Relaxed crystal structures

AgNi3O2F6 (P-3m1), relaxed in r2SCAN:
{"group": "P-3m1", "cell": {"a": 5.686, "c": 5.415}, "sites": [["Ag", "1a", 0, 0, 0], ["Ni", "3f", 0.5, 0, 0.5], ["O", "2d", "1/3", "2/3", 0.344], ["F", "6i", 0.1725, 0.8275, 0.7034]]}

Bi2NiO2F4 (I4/mmm), relaxed in r2SCAN:
{"group": "I4/mmm", "cell": {"a": 3.864, "c": 15.571}, "sites": [["Ni", "2a", 0, 0, 0], ["Bi", "4e", 0, 0, 0.3297], ["O", "4d", 0, 0.5, 0.25], ["F", "4c", 0, 0.5, 0], ["F", "4e", 0, 0, 0.1279]]}

Rb7Ni2F11 (I4/mmm), relaxed in r2SCAN:
{"group": "I4/mmm", "cell": {"a": 4.05, "c": 44.313}, "sites": [["Ni", "4e", 0, 0, 0.0463], ["Rb", "2b", 0, 0, 0.5], ["Rb", "4e", 0, 0, 0.1552], ["Rb", "4e", 0, 0, 0.2815], ["Rb", "4e", 0, 0, 0.4084], ["F", "2a", 0, 0, 0], ["F", "8g", 0, 0.5, 0.0463], ["F", "4e", 0, 0, 0.0915], ["F", "4e", 0, 0, 0.2182], ["F", "4e", 0, 0, 0.3444]]}

Ag4NiO2F (R-3m), relaxed in r2SCAN:
{"group": "R-3m", "cell": {"a": 2.936, "c": 41.441}, "sites": [["Ni", "3a", 0, 0, 0], ["O", "6c", 0, 0, 0.3577], ["Ag", "6c", 0, 0, 0.2642], ["Ag", "6c", 0, 0, 0.1237], ["F", "3b", 0, 0, 0.5]]}

Ag4NiO2F (C2/m), relaxed in PBEsol:
{"group": "C2/m", "cell": {"a": 5.011, "b": 2.885, "c": 14.049, "beta": 90.74}, "sites": [["Ag", "4i", 0.1609, 0, 0.3722], ["Ag", "4i", 0.1811, 0, 0.7874], ["Ni", "2a", 0, 0, 0], ["O", "4i", 0.3284, 0, 0.0691], ["F", "2d", 0, 0.5, 0.5]]}

NiAg7OF (P-3m1), relaxed in r2SCAN:
{"group": "P-3m1", "cell": {"a": 2.95, "c": 40.497}, "sites": [["F", "1a", 0, 0, 0], ["Ni", "2d", "1/3", "2/3", 0.0372], ["O", "2d", "2/3", "1/3", 0.0578], ["Ag", "2d", "2/3", "1/3", 0.112], ["Ag", "2c", 0, 0, 0.1686], ["Ag", "2d", "1/3", "2/3", 0.2264], ["Ag", "2d", "2/3", "1/3", 0.2842], ["Ag", "2c", 0, 0, 0.342], ["Ag", "2d", "1/3", "2/3", 0.3997], ["Ag", "2d", "2/3", "1/3", 0.4562], ["F", "1b", 0, 0, 0.5]]}

NiTl7OF (P-3m1), relaxed in r2SCAN:
{"group": "P-3m1", "cell": {"a": 3.367, "c": 49.309}, "sites": [["F", "1a", 0, 0, 0], ["Ni", "2c", 0, 0, 0.0396], ["O", "2d", "1/3", "2/3", 0.0512], ["Tl", "2d", "1/3", "2/3", 0.0995], ["Tl", "2d", "2/3", "1/3", 0.1634], ["Tl", "2d", "1/3", "2/3", 0.2224], ["Tl", "2d", "2/3", "1/3", 0.2815], ["Tl", "2d", "1/3", "2/3", 0.3406], ["Tl", "2d", "2/3", "1/3", 0.3985], ["Tl", "2d", "1/3", "2/3", 0.4616], ["F", "1b", 0, 0, 0.5]]}

NiHg7OF (C2/m), relaxed in r2SCAN:
{"group": "C2/m", "cell": {"a": 5.495, "b": 3.105, "c": 48.556, "beta": 90.1}, "sites": [["Ni", "4i", 0.1584, 0, 0.5294], ["Hg", "4i", 0.169, 0, 0.4074], ["Hg", "4i", 0.3239, 0, 0.9611], ["Hg", "4i", 0.3249, 0, 0.9006], ["Hg", "4i", 0.3261, 0, 0.7759], ["Hg", "4i", 0.3257, 0, 0.8386], ["Hg", "4i", 0.3284, 0, 0.6514], ["Hg", "4i", 0.328, 0, 0.7133], ["O", "4i", 0.1703, 0, 0.456], ["F", "2a", 0, 0, 0], ["F", "2d", 0, 0.5, 0.5]]}
